Relaxed point defects in NiPt3W2 (P21/m)

Each is one defect in a periodic cell, named by the atoms that it adds and removes. Nearby atoms may have rearranged, and its site needn't be the most stable one. Unless it was free, the lattice is the bulk crystal's, which may come from another functional.

One Ni vacancy (Ni7Pt24W16), relaxed in r2SCAN:
47
Lattice="5.4898 -7.7727 0.0441 -5.4898 -7.7727 -0.0441 5.4528 0 -8.113" pbc="T T T"
Pt 3.484 -10.67 -7.518
Ni 6.126 -10.691 -7.461
Pt 3.481 -6.801 -7.514
Pt 9.072 -6.801 -7.481
Pt 3.484 -2.932 -7.518
Ni 6.126 -2.911 -7.461
Ni 6.128 -6.801 -7.449
W 4.858 -12.639 -6.191
W -0.632 -8.735 -6.235
W 4.862 -8.745 -6.169
W 4.862 -4.857 -6.169
W 2.03 -8.747 -6.134
W 7.497 -8.739 -6.102
W 2.03 -4.855 -6.134
W 7.497 -4.863 -6.102
Pt 0.687 -10.684 -4.859
Pt 0.684 -6.801 -4.91
Pt 3.436 -14.574 -4.82
Pt 3.433 -10.705 -4.814
Pt 6.177 -10.691 -4.815
Pt 3.421 -6.801 -4.803
Pt 6.169 -6.801 -4.782
Pt 3.433 -2.897 -4.814
Pt 2.033 -12.633 -3.31
Pt 4.772 -8.761 -3.275
Pt -0.709 -8.735 -3.311
Pt 2.031 -8.749 -3.321
Pt -0.709 -4.867 -3.311
Pt 2.031 -4.853 -3.321
Pt 4.772 -4.841 -3.275
Pt 2.033 -0.969 -3.31
W -2.05 -10.674 -2.019
W 3.44 -10.701 -1.975
W -2.055 -6.801 -2.009
W 3.45 -6.801 -1.978
W 0.607 -10.69 -1.948
W 0.608 -6.801 -1.941
W 6.079 -6.801 -1.924
W 0.607 -2.913 -1.948
Ni -0.692 -12.617 -0.683
Ni -0.664 -8.744 -0.664
Ni -0.664 -4.858 -0.664
Pt 1.915 -12.684 -0.578
Ni 4.797 -8.757 -0.639
Pt -3.574 -8.691 -0.622
Pt 1.981 -8.739 -0.604
Pt 1.981 -4.863 -0.604
